Relaxed structures from a DFT study of a free-standing (011) film of 8 cation layers cut from monoclinic (P21/c) ZrO2; in-plane lattice relaxed, with areas as cut, bare

They can include metastable forms, forms that only their symmetry keeps from distorting, and reference structures, such as a clean host or a free molecule. Many lattices were held, and may come from another functional. Learned potentials proposed many of the starting structures, and made any amorphous part.

A film (32 O and 16 Zr atoms), relaxed in r2SCAN+rVV10 with the lattice free:
48
Lattice="5.1819 -0.0057 0 0.8403 7.2721 0 0 0 27.4" pbc="T T F"
O 3.498 0.089 6.987
O 0.892 2.7 7.021
O 1.63 6.202 7.232
Zr 2.158 4.218 7.508
Zr 1.796 0.815 7.564
O 4.107 4.667 7.913
O 2.949 2.424 8.377
Zr 5.107 6.407 8.592
O 0.196 0.986 9.043
Zr 4.734 2.971 9.084
O 1.139 4.514 9.194
O 3.329 7.136 9.356
O 3.615 3.756 10.656
O 5.818 6.388 10.821
Zr 1.364 0.61 10.929
O 0.711 2.646 10.955
Zr 1.801 4.568 11.267
O 3.174 1.191 11.759
O 2.923 6.135 11.96
Zr 4.305 2.763 12.475
Zr 4.737 6.692 12.748
O 5.399 4.661 12.757
O 0.292 0.92 12.868
O 2.511 3.594 13.043
O 2.755 0.123 14.356
O 4.973 2.796 14.532
O 5.889 6.322 14.643
Zr 1.37 4.296 14.652
Zr 0.961 0.954 14.925
O 3.184 4.853 15.44
O 2.092 2.525 15.641
Zr 4.306 6.421 16.132
O 4.555 1.07 16.445
Zr 3.903 3.106 16.471
O 5.471 4.595 16.579
O 2.492 7.233 16.744
O 2.777 3.851 18.044
O 4.967 6.474 18.205
Zr 0.531 0.744 18.317
O 5.07 2.73 18.356
Zr 1.001 4.581 18.809
O 2.317 1.291 19.024
O 1.999 6.32 19.488
Zr 3.471 2.901 19.836
Zr 3.948 6.77 19.891
O 4.477 4.786 20.168
O 4.375 1.015 20.377
O 1.769 3.627 20.413
